Relaxed structures from a DFT study of ZnEt2 adsorbed on bare TiN(111), ending in Ti

They can include metastable forms and reference structures, such as a clean host or a free molecule. Learned potentials proposed many of the starting structures, and made any amorphous part.

A slab (C4H10N57O19Ti76Zn, net moment 12.2 μB), relaxed in r2SCAN+rVV10 with the first 76 atoms held:
167
Lattice="13.0203 0 0 -6.5102 11.2759 0 0 0 32" pbc="T T F"
O 1.713 0.198 5
O 6.853 0.791 5
O 11.992 1.385 5
O 4.112 1.978 5
O 9.251 2.572 5
O 1.371 3.165 5
O 6.51 3.759 5
O -1.371 4.352 5
O 3.769 4.946 5
O 8.909 5.539 5
O 1.028 6.133 5
O 6.168 6.726 5
O -1.713 7.319 5
O 3.426 7.913 5
O -4.454 8.506 5
O 0.685 9.1 5
O 5.825 9.693 5
O -2.056 10.287 5
O 3.084 10.88 5
Ti 3.426 0.396 5.95
Ti 8.566 0.989 5.95
Ti 0.685 1.583 5.95
Ti 5.825 2.176 5.95
Ti 10.964 2.769 5.95
Ti 3.084 3.363 5.95
Ti 8.223 3.957 5.95
Ti 0.343 4.55 5.95
Ti 5.482 5.143 5.95
Ti -2.398 5.737 5.95
Ti 2.741 6.33 5.95
Ti 7.881 6.924 5.95
Ti 0 7.517 5.95
Ti 5.14 8.111 5.95
Ti -2.741 8.704 5.95
Ti 2.398 9.298 5.95
Ti -5.482 9.891 5.95
Ti -0.343 10.485 5.95
Ti 4.797 11.078 5.95
N 0 0 7.17
N 5.14 0.594 7.17
N 10.279 1.187 7.17
N 2.398 1.78 7.17
N 7.538 2.374 7.17
N -0.343 2.967 7.17
N 4.797 3.561 7.17
N 9.937 4.154 7.17
N 2.056 4.748 7.17
N 7.195 5.341 7.17
N -0.685 5.935 7.17
N 4.454 6.528 7.17
N -3.426 7.122 7.17
N 1.713 7.715 7.17
N 6.853 8.309 7.17
N -1.028 8.902 7.17
N 4.112 9.495 7.17
N -3.769 10.089 7.17
N 1.371 10.682 7.17
Ti 1.713 0.198 8.389
Ti 6.853 0.791 8.389
Ti 11.992 1.385 8.389
Ti 4.112 1.978 8.389
Ti 9.251 2.572 8.389
Ti 1.371 3.165 8.389
Ti 6.51 3.759 8.389
Ti -1.371 4.352 8.389
Ti 3.769 4.946 8.389
Ti 8.909 5.539 8.389
Ti 1.028 6.133 8.389
Ti 6.168 6.726 8.389
Ti -1.713 7.319 8.389
Ti 3.426 7.913 8.389
Ti -4.454 8.506 8.389
Ti 0.685 9.1 8.389
Ti 5.825 9.693 8.389
Ti -2.056 10.287 8.389
Ti 3.084 10.88 8.389
N 3.428 0.393 9.621
N 8.565 0.991 9.629
N 0.684 1.585 9.627
N 5.823 2.18 9.63
N 10.96 2.771 9.628
N 3.082 3.366 9.627
N 8.218 3.957 9.629
N 0.344 4.549 9.627
N 5.479 5.144 9.63
N -2.398 5.735 9.628
N 2.745 6.334 9.627
N 7.879 6.925 9.63
N 0.005 7.513 9.625
N 5.141 8.115 9.63
N -2.739 8.698 9.624
N 2.402 9.301 9.628
N -5.484 9.894 9.631
N -0.338 10.482 9.624
N 4.798 11.082 9.631
Ti 0 0.011 10.877
Ti 5.148 0.586 10.852
Ti 10.276 1.192 10.869
Ti 2.396 1.784 10.86
Ti 7.533 2.375 10.873
Ti -0.351 2.964 10.861
Ti 4.788 3.565 10.874
Ti 9.927 4.155 10.866
Ti 2.063 4.756 10.861
Ti 7.19 5.345 10.871
Ti -0.684 5.931 10.864
Ti 4.457 6.535 10.87
Ti -3.431 7.12 10.867
Ti 1.719 7.721 10.863
Ti 6.855 8.315 10.872
Ti -1.024 8.902 10.863
Ti 4.113 9.5 10.872
Ti -3.764 10.078 10.852
Ti 1.373 10.685 10.868
N 1.718 0.198 12.065
N 6.851 0.797 12.09
N 11.995 1.395 12.094
N 4.11 1.974 12.062
N 9.244 2.574 12.085
N 1.365 3.173 12.067
N 6.499 3.756 12.095
N -1.385 4.348 12.072
N 3.761 4.947 12.092
N 8.904 5.539 12.087
N 1.038 6.144 12.071
N 6.165 6.727 12.092
N -1.713 7.317 12.079
N 3.429 7.92 12.083
N -4.459 8.508 12.091
N 0.688 9.098 12.085
N 5.832 9.702 12.096
N -2.038 10.261 12.063
N 3.088 10.885 12.089
Ti 3.44 0.377 13.129
Ti 8.569 0.99 13.212
Ti 5.788 2.168 13.217
Ti 10.953 2.773 13.196
Ti 8.215 3.956 13.213
Ti 0.334 4.562 13.194
Ti 5.462 5.141 13.218
Ti -2.395 5.73 13.206
Ti 2.748 6.344 13.195
Ti 7.879 6.921 13.214
Ti 0.006 7.504 13.204
Ti 5.141 8.115 13.213
Ti -2.737 8.697 13.206
Ti 2.403 9.3 13.212
Ti -5.461 9.922 13.217
Ti -0.339 10.484 13.211
Ti 4.807 11.096 13.217
Ti 0.729 1.61 13.255
Ti 3.048 3.331 13.252
H 0.191 3.115 14.575
H 1.762 4.296 14.569
C 1.308 3.267 14.961
Zn 2.66 1.498 15.334
C 1.095 3.558 16.461
H 0.412 4.399 16.606
H -2.74 10.175 16.724
H 5.071 0.08 16.785
H 2.041 3.804 16.945
H 0.675 2.691 16.972
C 3.099 0.922 17.17
C -2.39 11.07 17.247
H 2.156 0.624 17.642
H 3.46 1.807 17.706
H -2.174 10.779 18.281

A slab (C4H10N57O19Ti76Zn, net moment 11.9 μB), relaxed in r2SCAN+rVV10 with the first 76 atoms held:
167
Lattice="13.0203 0 0 -6.5102 11.2759 0 0 0 32" pbc="T T F"
O 1.713 0.198 5
O 6.853 0.791 5
O 11.992 1.385 5
O 4.112 1.978 5
O 9.251 2.572 5
O 1.371 3.165 5
O 6.51 3.759 5
O -1.371 4.352 5
O 3.769 4.946 5
O 8.909 5.539 5
O 1.028 6.133 5
O 6.168 6.726 5
O -1.713 7.319 5
O 3.426 7.913 5
O -4.454 8.506 5
O 0.685 9.1 5
O 5.825 9.693 5
O -2.056 10.287 5
O 3.084 10.88 5
Ti 3.426 0.396 5.95
Ti 8.566 0.989 5.95
Ti 0.685 1.583 5.95
Ti 5.825 2.176 5.95
Ti 10.964 2.769 5.95
Ti 3.084 3.363 5.95
Ti 8.223 3.957 5.95
Ti 0.343 4.55 5.95
Ti 5.482 5.143 5.95
Ti -2.398 5.737 5.95
Ti 2.741 6.33 5.95
Ti 7.881 6.924 5.95
Ti 0 7.517 5.95
Ti 5.14 8.111 5.95
Ti -2.741 8.704 5.95
Ti 2.398 9.298 5.95
Ti -5.482 9.891 5.95
Ti -0.343 10.485 5.95
Ti 4.797 11.078 5.95
N 0 0 7.17
N 5.14 0.594 7.17
N 10.279 1.187 7.17
N 2.398 1.78 7.17
N 7.538 2.374 7.17
N -0.343 2.967 7.17
N 4.797 3.561 7.17
N 9.937 4.154 7.17
N 2.056 4.748 7.17
N 7.195 5.341 7.17
N -0.685 5.935 7.17
N 4.454 6.528 7.17
N -3.426 7.122 7.17
N 1.713 7.715 7.17
N 6.853 8.309 7.17
N -1.028 8.902 7.17
N 4.112 9.495 7.17
N -3.769 10.089 7.17
N 1.371 10.682 7.17
Ti 1.713 0.198 8.389
Ti 6.853 0.791 8.389
Ti 11.992 1.385 8.389
Ti 4.112 1.978 8.389
Ti 9.251 2.572 8.389
Ti 1.371 3.165 8.389
Ti 6.51 3.759 8.389
Ti -1.371 4.352 8.389
Ti 3.769 4.946 8.389
Ti 8.909 5.539 8.389
Ti 1.028 6.133 8.389
Ti 6.168 6.726 8.389
Ti -1.713 7.319 8.389
Ti 3.426 7.913 8.389
Ti -4.454 8.506 8.389
Ti 0.685 9.1 8.389
Ti 5.825 9.693 8.389
Ti -2.056 10.287 8.389
Ti 3.084 10.88 8.389
N 3.429 0.393 9.625
N 8.568 0.992 9.629
N 0.685 1.582 9.627
N 5.827 2.179 9.626
N 10.966 2.774 9.632
N 3.084 3.364 9.626
N 8.227 3.96 9.629
N 0.344 4.547 9.629
N 5.481 5.145 9.627
N -2.396 5.739 9.628
N 2.738 6.331 9.631
N 7.876 6.925 9.626
N -0.001 7.517 9.628
N 5.135 8.112 9.627
N -2.74 8.703 9.626
N 2.394 9.295 9.63
N -5.483 9.89 9.627
N -0.34 10.489 9.625
N 4.795 11.078 9.629
Ti 5.144 0.6 10.865
Ti 10.283 1.193 10.869
Ti 2.402 1.779 10.861
Ti 7.539 2.376 10.869
Ti -0.338 2.965 10.871
Ti 4.797 3.564 10.863
Ti 9.937 4.164 10.873
Ti 2.055 4.744 10.87
Ti 7.192 5.346 10.867
Ti -0.679 5.929 10.873
Ti 4.452 6.529 10.87
Ti -3.434 7.121 10.854
Ti 1.705 7.717 10.873
Ti 6.846 8.31 10.864
Ti -1.024 8.909 10.854
Ti 4.108 9.499 10.869
Ti -3.77 10.089 10.863
Ti 1.372 10.688 10.867
Ti 6.504 11.274 10.864
N 1.714 0.193 12.075
N 6.855 0.797 12.08
N 11.988 1.389 12.09
N 4.115 1.975 12.079
N 9.255 2.577 12.089
N 1.379 3.153 12.084
N 6.513 3.762 12.085
N -1.358 4.354 12.081
N 3.767 4.951 12.087
N 8.902 5.548 12.081
N 1.024 6.121 12.084
N 6.16 6.728 12.081
N -1.716 7.324 12.077
N 3.42 7.913 12.087
N -4.465 8.504 12.073
N 0.678 9.107 12.081
N 5.821 9.694 12.086
N -2.049 10.293 12.072
N 3.083 10.881 12.089
Ti 3.434 0.383 13.204
Ti 8.566 0.99 13.213
Ti 0.691 1.559 13.198
Ti 5.829 2.176 13.21
Ti 10.967 2.795 13.212
Ti 3.104 3.353 13.199
Ti 8.23 3.971 13.212
Ti 0.359 4.528 13.235
Ti 5.483 5.144 13.211
Ti -2.396 5.751 13.22
Ti 2.723 6.339 13.21
Ti 7.868 6.928 13.194
Ti -0.013 7.519 13.223
Ti 5.136 8.111 13.212
Ti -2.746 8.708 13.202
Ti 2.38 9.295 13.213
Ti -5.478 9.884 13.205
Ti -0.339 10.497 13.194
Ti 4.798 11.078 13.215
H -2.865 7.2 14.582
H -1.263 8.376 14.579
C -1.774 7.392 15.047
Zn -0.602 5.77 15.242
H 0.926 3.652 15.26
C 0.551 4.38 16.026
H 2.399 5.521 16.206
C -2.111 7.862 16.48
H -2.752 8.748 16.474
H -0.119 3.764 16.635
C 1.739 4.904 16.825
H -2.633 7.076 17.027
H -1.199 8.114 17.022
H 2.345 4.088 17.233
H 1.415 5.526 17.662

A slab (C4H10N57O19Ti76Zn, net moment 8.2 μB), relaxed in r2SCAN+rVV10 with the first 76 atoms held:
167
Lattice="13.0203 0 0 -6.5102 11.2759 0 0 0 32" pbc="T T F"
O 1.713 0.198 5
O 6.853 0.791 5
O 11.992 1.385 5
O 4.112 1.978 5
O 9.251 2.572 5
O 1.371 3.165 5
O 6.51 3.759 5
O -1.371 4.352 5
O 3.769 4.946 5
O 8.909 5.539 5
O 1.028 6.133 5
O 6.168 6.726 5
O -1.713 7.319 5
O 3.426 7.913 5
O -4.454 8.506 5
O 0.685 9.1 5
O 5.825 9.693 5
O -2.056 10.287 5
O 3.084 10.88 5
Ti 3.426 0.396 5.95
Ti 8.566 0.989 5.95
Ti 0.685 1.583 5.95
Ti 5.825 2.176 5.95
Ti 10.964 2.769 5.95
Ti 3.084 3.363 5.95
Ti 8.223 3.957 5.95
Ti 0.343 4.55 5.95
Ti 5.482 5.143 5.95
Ti -2.398 5.737 5.95
Ti 2.741 6.33 5.95
Ti 7.881 6.924 5.95
Ti 0 7.517 5.95
Ti 5.14 8.111 5.95
Ti -2.741 8.704 5.95
Ti 2.398 9.298 5.95
Ti -5.482 9.891 5.95
Ti -0.343 10.485 5.95
Ti 4.797 11.078 5.95
N 0 0 7.17
N 5.14 0.594 7.17
N 10.279 1.187 7.17
N 2.398 1.78 7.17
N 7.538 2.374 7.17
N -0.343 2.967 7.17
N 4.797 3.561 7.17
N 9.937 4.154 7.17
N 2.056 4.748 7.17
N 7.195 5.341 7.17
N -0.685 5.935 7.17
N 4.454 6.528 7.17
N -3.426 7.122 7.17
N 1.713 7.715 7.17
N 6.853 8.309 7.17
N -1.028 8.902 7.17
N 4.112 9.495 7.17
N -3.769 10.089 7.17
N 1.371 10.682 7.17
Ti 1.713 0.198 8.389
Ti 6.853 0.791 8.389
Ti 11.992 1.385 8.389
Ti 4.112 1.978 8.389
Ti 9.251 2.572 8.389
Ti 1.371 3.165 8.389
Ti 6.51 3.759 8.389
Ti -1.371 4.352 8.389
Ti 3.769 4.946 8.389
Ti 8.909 5.539 8.389
Ti 1.028 6.133 8.389
Ti 6.168 6.726 8.389
Ti -1.713 7.319 8.389
Ti 3.426 7.913 8.389
Ti -4.454 8.506 8.389
Ti 0.685 9.1 8.389
Ti 5.825 9.693 8.389
Ti -2.056 10.287 8.389
Ti 3.084 10.88 8.389
N 3.426 0.391 9.629
N 8.563 0.993 9.628
N 0.69 1.585 9.625
N 5.819 2.176 9.629
N 10.963 2.771 9.627
N 3.08 3.363 9.631
N 8.217 3.955 9.628
N 0.349 4.546 9.622
N 5.477 5.144 9.631
N -2.399 5.731 9.624
N 2.741 6.334 9.627
N 7.877 6.922 9.627
N 0.004 7.518 9.621
N 5.14 8.113 9.627
N -2.738 8.7 9.622
N 2.402 9.305 9.624
N -5.477 9.891 9.629
N -0.339 10.489 9.626
N 4.798 11.086 9.628
Ti 0.012 0.001 10.843
Ti -0.673 5.93 10.842
Ti 5.136 0.585 10.867
Ti 10.266 1.2 10.874
Ti 2.403 1.778 10.864
Ti 7.52 2.376 10.866
Ti -0.35 2.97 10.853
Ti 4.79 3.561 10.863
Ti 9.923 4.143 10.87
Ti 2.06 4.754 10.865
Ti 7.191 5.34 10.874
Ti 4.448 6.536 10.864
Ti -3.432 7.12 10.857
Ti 1.726 7.732 10.86
Ti 6.854 8.313 10.871
Ti -1.024 8.905 10.859
Ti 4.114 9.507 10.869
Ti -3.757 10.076 10.868
Ti 1.374 10.689 10.875
N 1.361 3.169 12.043
N 1.722 0.184 12.082
N 6.854 0.795 12.098
N 11.992 1.393 12.069
N 4.096 1.986 12.093
N 9.237 2.573 12.082
N 6.505 3.759 12.094
N -1.368 4.348 12.062
N 3.754 4.938 12.096
N 8.898 5.537 12.079
N 1.033 6.143 12.073
N 6.166 6.721 12.092
N -1.713 7.316 12.059
N 3.437 7.938 12.07
N -4.442 8.494 12.085
N 0.695 9.118 12.083
N 5.825 9.698 12.082
N -2.045 10.258 12.076
N 3.075 10.885 12.087
Ti 3.433 0.399 13.174
Ti 8.592 1.005 13.207
Ti 5.8 2.182 13.209
Ti 11.05 2.792 13.24
Ti 8.243 3.951 13.205
Ti 5.457 5.129 13.207
Ti -2.381 5.74 13.164
Ti 2.731 6.326 13.182
Ti 7.888 6.923 13.215
Ti -0.007 7.504 13.165
Ti 5.133 8.104 13.204
Ti -2.729 8.684 13.208
Ti 2.408 9.292 13.208
Ti -5.493 9.897 13.194
Ti -0.351 10.486 13.213
Ti 4.821 11.089 13.19
Ti 0.698 1.599 13.293
Ti 2.97 3.346 13.294
Ti 0.37 4.529 13.294
H 2.475 1.641 14.162
H 2.112 4.884 14.158
H 6.512 11.24 14.192
C -0.44 2.957 14.669
C 0.924 3.114 14.862
Zn -0.854 6.18 15.395
H -1.161 2.854 15.502
H 1.435 3.162 15.82
H 10.13 4.613 17.129
C -1.065 5.805 17.309
H -3.183 6.312 17.457
H -0.4 4.971 17.557
C -2.512 5.479 17.681
H -0.704 6.672 17.871
H -2.621 5.254 18.747

A slab (C4H10N57O19Ti76Zn, net moment 10.4 μB), relaxed in r2SCAN+rVV10 with the first 76 atoms held:
167
Lattice="13.0203 0 0 -6.5102 11.2759 0 0 0 32" pbc="T T F"
O 1.713 0.198 5
O 6.853 0.791 5
O 11.992 1.385 5
O 4.112 1.978 5
O 9.251 2.572 5
O 1.371 3.165 5
O 6.51 3.759 5
O -1.371 4.352 5
O 3.769 4.946 5
O 8.909 5.539 5
O 1.028 6.133 5
O 6.168 6.726 5
O -1.713 7.319 5
O 3.426 7.913 5
O -4.454 8.506 5
O 0.685 9.1 5
O 5.825 9.693 5
O -2.056 10.287 5
O 3.084 10.88 5
Ti 3.426 0.396 5.95
Ti 8.566 0.989 5.95
Ti 0.685 1.583 5.95
Ti 5.825 2.176 5.95
Ti 10.964 2.769 5.95
Ti 3.084 3.363 5.95
Ti 8.223 3.957 5.95
Ti 0.343 4.55 5.95
Ti 5.482 5.143 5.95
Ti -2.398 5.737 5.95
Ti 2.741 6.33 5.95
Ti 7.881 6.924 5.95
Ti 0 7.517 5.95
Ti 5.14 8.111 5.95
Ti -2.741 8.704 5.95
Ti 2.398 9.298 5.95
Ti -5.482 9.891 5.95
Ti -0.343 10.485 5.95
Ti 4.797 11.078 5.95
N 0 0 7.17
N 5.14 0.594 7.17
N 10.279 1.187 7.17
N 2.398 1.78 7.17
N 7.538 2.374 7.17
N -0.343 2.967 7.17
N 4.797 3.561 7.17
N 9.937 4.154 7.17
N 2.056 4.748 7.17
N 7.195 5.341 7.17
N -0.685 5.935 7.17
N 4.454 6.528 7.17
N -3.426 7.122 7.17
N 1.713 7.715 7.17
N 6.853 8.309 7.17
N -1.028 8.902 7.17
N 4.112 9.495 7.17
N -3.769 10.089 7.17
N 1.371 10.682 7.17
Ti 1.713 0.198 8.389
Ti 6.853 0.791 8.389
Ti 11.992 1.385 8.389
Ti 4.112 1.978 8.389
Ti 9.251 2.572 8.389
Ti 1.371 3.165 8.389
Ti 6.51 3.759 8.389
Ti -1.371 4.352 8.389
Ti 3.769 4.946 8.389
Ti 8.909 5.539 8.389
Ti 1.028 6.133 8.389
Ti 6.168 6.726 8.389
Ti -1.713 7.319 8.389
Ti 3.426 7.913 8.389
Ti -4.454 8.506 8.389
Ti 0.685 9.1 8.389
Ti 5.825 9.693 8.389
Ti -2.056 10.287 8.389
Ti 3.084 10.88 8.389
N 3.427 0.395 9.627
N 8.561 0.99 9.626
N 0.682 1.585 9.627
N 5.821 2.178 9.627
N 10.954 2.772 9.624
N 3.084 3.364 9.63
N 8.215 3.959 9.628
N 0.347 4.549 9.627
N 5.479 5.146 9.633
N -2.399 5.739 9.629
N 2.746 6.329 9.631
N 7.88 6.93 9.632
N 0.005 7.511 9.627
N 5.144 8.114 9.632
N -2.739 8.703 9.629
N 2.404 9.296 9.627
N -5.481 9.895 9.632
N -0.337 10.478 9.623
N 4.795 11.078 9.629
Ti 5.152 0.58 10.842
Ti -0.364 2.971 10.842
Ti 13.013 0.008 10.868
Ti 10.274 1.19 10.864
Ti 2.398 1.783 10.857
Ti 7.53 2.377 10.867
Ti 4.787 3.568 10.872
Ti 9.923 4.162 10.864
Ti 2.065 4.744 10.873
Ti 7.19 5.355 10.871
Ti -0.684 5.931 10.867
Ti 4.461 6.541 10.87
Ti -3.428 7.127 10.871
Ti 1.724 7.714 10.867
Ti 6.856 8.319 10.883
Ti -1.023 8.897 10.866
Ti 4.113 9.496 10.875
Ti -3.763 10.088 10.869
Ti 1.376 10.677 10.863
N 1.715 0.21 12.061
N 6.859 0.778 12.067
N 11.966 1.394 12.072
N 4.118 1.972 12.06
N 9.238 2.576 12.078
N 1.362 3.167 12.06
N 6.499 3.77 12.081
N -1.389 4.35 12.067
N 3.763 4.932 12.101
N 8.901 5.547 12.096
N 1.039 6.13 12.08
N 6.167 6.732 12.094
N -1.713 7.32 12.088
N 3.433 7.911 12.093
N -4.456 8.522 12.105
N 0.692 9.09 12.081
N 5.835 9.703 12.104
N -2.034 10.273 12.069
N 3.086 10.881 12.091
Ti 3.465 0.388 13.18
Ti 8.554 0.994 13.205
Ti 0.651 1.613 13.18
Ti 5.819 2.162 13.2
Ti 10.939 2.783 13.186
Ti 8.203 3.955 13.21
Ti 0.334 4.534 13.199
Ti 5.467 5.139 13.203
Ti -2.391 5.731 13.208
Ti 2.747 6.318 13.202
Ti 7.876 6.939 13.218
Ti 0.013 7.498 13.207
Ti 5.149 8.114 13.215
Ti -2.727 8.712 13.212
Ti 2.403 9.29 13.216
Ti -5.454 9.956 13.247
Ti -0.318 10.475 13.188
Ti 4.798 11.092 13.216
Ti 3.053 3.284 13.334
H 4.932 1.025 14.561
H 4.577 2.961 14.605
H 0.145 3.101 14.6
H 1.776 4.21 14.576
C 4.196 1.869 14.953
C 1.268 3.178 14.968
Zn 2.12 1.148 15.155
C 4.468 1.873 16.47
C 1.119 3.498 16.471
H 0.44 4.339 16.635
H 5.228 2.614 16.735
H 4.825 0.892 16.79
H 2.086 3.77 16.898
H 0.723 2.647 17.03
H 3.579 2.105 17.067

The free adsorbate (C4H10Zn), relaxed in r2SCAN+rVV10:
15
C4H10Zn
Zn -0.015 -0.061 -0.724
C 2.315 -1.129 0.685
C 1.805 -0.702 -0.697
H 1.713 -1.936 1.108
H 3.348 -1.488 0.646
H 2.29 -0.305 1.4
H 1.881 -1.54 -1.399
H 2.452 0.082 -1.108
C -2.289 1.238 0.578
C -1.835 0.58 -0.731
H -1.674 2.104 0.832
H -3.325 1.586 0.523
H -2.228 0.547 1.422
H -2.494 -0.261 -0.974
H -1.945 1.287 -1.561

A slab (C4H10N57O19Ti76Zn, net moment 5.3 μB), relaxed in rev-vdW-DF2 with the first 76 atoms held:
167
Lattice="13.0385 0 0 -6.5193 11.2917 0 0 0 32.0448" pbc="T T F"
O 1.715 0.198 5.007
O 6.863 0.792 5.007
O 12.009 1.387 5.007
O 4.118 1.981 5.007
O 9.264 2.576 5.007
O 1.373 3.169 5.007
O 6.519 3.764 5.007
O -1.373 4.358 5.007
O 3.774 4.953 5.007
O 8.921 5.547 5.007
O 1.029 6.142 5.007
O 6.177 6.735 5.007
O -1.715 7.329 5.007
O 3.431 7.924 5.007
O -4.46 8.518 5.007
O 0.686 9.113 5.007
O 5.833 9.707 5.007
O -2.059 10.301 5.007
O 3.088 10.895 5.007
Ti 3.431 0.397 5.958
Ti 8.578 0.99 5.958
Ti 0.686 1.585 5.958
Ti 5.833 2.179 5.958
Ti 10.979 2.773 5.958
Ti 3.088 3.368 5.958
Ti 8.234 3.962 5.958
Ti 0.344 4.556 5.958
Ti 5.49 5.15 5.958
Ti -2.401 5.745 5.958
Ti 2.745 6.339 5.958
Ti 7.892 6.934 5.958
Ti 0 7.527 5.958
Ti 5.147 8.122 5.958
Ti -2.745 8.716 5.958
Ti 2.401 9.311 5.958
Ti -5.49 9.905 5.958
Ti -0.344 10.5 5.958
Ti 4.804 11.094 5.958
N 0 0 7.18
N 5.147 0.595 7.18
N 10.293 1.189 7.18
N 2.401 1.782 7.18
N 7.549 2.377 7.18
N -0.344 2.971 7.18
N 4.804 3.566 7.18
N 9.951 4.16 7.18
N 2.059 4.755 7.18
N 7.205 5.348 7.18
N -0.686 5.943 7.18
N 4.46 6.537 7.18
N -3.431 7.132 7.18
N 1.715 7.726 7.18
N 6.863 8.321 7.18
N -1.029 8.915 7.18
N 4.118 9.508 7.18
N -3.774 10.103 7.18
N 1.373 10.697 7.18
Ti 1.715 0.198 8.401
Ti 6.863 0.792 8.401
Ti 12.009 1.387 8.401
Ti 4.118 1.981 8.401
Ti 9.264 2.576 8.401
Ti 1.373 3.169 8.401
Ti 6.519 3.764 8.401
Ti -1.373 4.358 8.401
Ti 3.774 4.953 8.401
Ti 8.921 5.547 8.401
Ti 1.029 6.142 8.401
Ti 6.177 6.735 8.401
Ti -1.715 7.329 8.401
Ti 3.431 7.924 8.401
Ti -4.46 8.518 8.401
Ti 0.686 9.113 8.401
Ti 5.833 9.707 8.401
Ti -2.059 10.301 8.401
Ti 3.088 10.895 8.401
N 3.428 0.401 9.642
N 8.572 0.992 9.637
N 0.694 1.588 9.639
N 5.829 2.182 9.638
N 10.979 2.775 9.637
N 3.089 3.366 9.64
N 8.235 3.962 9.64
N 0.344 4.557 9.635
N 5.489 5.152 9.641
N -2.401 5.744 9.64
N 2.745 6.341 9.634
N 7.893 6.932 9.637
N 0 7.526 9.639
N 5.146 8.124 9.638
N -2.745 8.717 9.638
N 2.398 9.311 9.639
N -5.485 9.906 9.637
N -0.345 10.501 9.634
N 4.8 11.093 9.633
Ti 13.034 0.002 10.851
Ti 5.15 0.591 10.863
Ti 10.29 1.192 10.871
Ti 2.412 1.785 10.905
Ti 7.54 2.38 10.884
Ti -0.347 2.973 10.876
Ti 4.798 3.571 10.891
Ti 9.948 4.158 10.884
Ti 2.057 4.758 10.861
Ti 7.208 5.351 10.877
Ti -0.684 5.941 10.885
Ti 4.463 6.547 10.882
Ti -3.43 7.131 10.877
Ti 1.719 7.723 10.882
Ti 6.865 8.32 10.878
Ti -1.028 8.911 10.873
Ti 4.111 9.509 10.874
Ti -3.774 10.114 10.889
Ti 1.365 10.699 10.884
N 1.715 0.2 12.11
N 6.861 0.799 12.115
N 12.011 1.386 12.095
N 4.109 1.983 12.108
N 9.266 2.579 12.113
N 1.377 3.165 12.093
N 6.517 3.775 12.108
N -1.38 4.353 12.113
N 3.782 4.956 12.092
N 8.921 5.545 12.115
N 1.027 6.145 12.118
N 6.175 6.74 12.113
N -1.717 7.326 12.103
N 3.434 7.935 12.115
N -4.455 8.516 12.104
N 0.69 9.108 12.104
N 5.834 9.705 12.099
N -2.07 10.303 12.1
N 3.07 10.891 12.102
Ti 8.597 0.996 13.209
Ti 0.685 1.573 13.199
Ti 5.8 2.165 13.209
Ti 11 2.76 13.223
Ti 8.228 3.956 13.22
Ti 0.379 4.546 13.21
Ti 5.504 5.158 13.209
Ti -2.393 5.738 13.219
Ti 2.745 6.311 13.21
Ti 7.897 6.933 13.22
Ti -0.02 7.557 13.212
Ti 5.145 8.132 13.227
Ti -2.742 8.701 13.205
Ti 2.388 9.305 13.214
Ti -5.482 9.904 13.197
Ti -0.378 10.525 13.209
Ti 4.789 11.09 13.178
Ti 3.491 0.419 13.288
Ti 3.048 3.449 13.273
C 5.225 0.586 14.856
C 2.021 4.804 14.85
H 2.968 0.506 15.235
H 5.756 1.551 15.171
H 3.528 3.111 15.161
H 0.936 4.776 15.197
H 2.338 5.855 15.171
H -0.541 11.092 15.191
Zn 6.396 11.247 15.224
C 3.996 0.425 15.748
C 2.792 3.809 15.714
H -2.548 10.736 16.241
H 2.124 3.13 16.263
H 3.476 4.314 16.414
H 3.921 1.217 16.51
